Relaxed point defects in HfTa2N (P4/nmm)

Each is one defect in a periodic cell, named by the atoms that it adds and removes. Nearby atoms may have rearranged, and its site needn't be the most stable one. Unless it was free, the lattice is the bulk crystal's, which may come from another functional.

One interstitial S atom (Hf16N16STa32), relaxed in r2SCAN with the lattice free:
65
Lattice="-6.58 -6.58 0.0006 -6.5728 6.5728 0 -0.0031 -6.5759 -11.3168" pbc="T T T"
Hf -12.412 -5.86 -10.37
N -7.353 -0.801 -10.35
N -7.369 -10.675 -10.323
N -10.654 -7.39 -10.323
N -7.371 -7.392 -10.328
N -4.071 -7.379 -10.287
S -10.634 -4.082 -10.343
N -7.358 -4.092 -10.287
N -4.073 -4.093 -10.306
Hf -9.025 -9.045 -10.226
Hf -5.832 -8.924 -10.194
Hf -8.903 -5.852 -10.194
Hf -5.706 -5.727 -10.188
Hf -2.45 -5.715 -10.227
Hf -5.695 -2.471 -10.227
Hf -8.877 -2.325 -10.207
N -5.71 0.842 -8.257
Ta -0.685 -4.196 -8.155
Ta -4.176 -0.706 -8.155
Ta -7.372 -7.393 -8.099
Ta -4.071 -7.38 -8.121
Ta -7.359 -4.092 -8.121
Ta -4.074 -4.095 -8.118
Ta -7.254 -0.701 -8.122
Ta -10.763 -4.211 -7.963
Ta -5.718 -5.739 -6.588
Ta -2.44 -2.461 -6.563
Ta -5.742 -9.037 -6.506
Ta -9.017 -5.763 -6.506
Ta -2.416 -5.733 -6.524
Ta -8.999 -2.447 -6.548
Ta -5.712 -2.437 -6.524
Ta -5.737 0.815 -6.15
Ta -7.372 -7.393 -4.914
Ta -7.369 -4.099 -4.919
Ta -4.083 -4.104 -4.918
Ta -10.651 -0.817 -4.919
Ta -10.62 -4.068 -4.799
Ta -7.401 -0.849 -4.771
Ta -4.042 -0.84 -4.784
Ta -7.392 2.51 -4.784
Ta -5.744 -5.765 -3.335
Ta -8.989 -5.733 -3.259
Ta -9.022 -2.47 -3.262
Ta -5.727 -2.473 -3.292
Ta -12.285 -2.437 -3.259
Ta -2.429 -2.45 -3.282
Ta -9.025 0.825 -3.292
Ta -5.711 0.841 -3.232
Hf -4.095 -4.116 -1.491
Hf -0.782 -0.803 -1.29
N -5.732 -5.752 -1.188
Hf -7.353 -4.099 -1.241
Hf -10.652 -0.801 -1.241
Hf -7.373 -0.821 -1.215
Hf -4.071 -0.829 -1.171
Hf -7.381 2.481 -1.171
Hf -4.067 2.485 -1.177
N -9.01 -2.458 -1.094
N -5.738 -2.422 -1.114
N -2.415 -2.436 -1.109
N -8.974 0.814 -1.114
N -5.721 0.831 -1.082
N -2.448 0.838 -1.102
N -5.714 4.104 -1.102
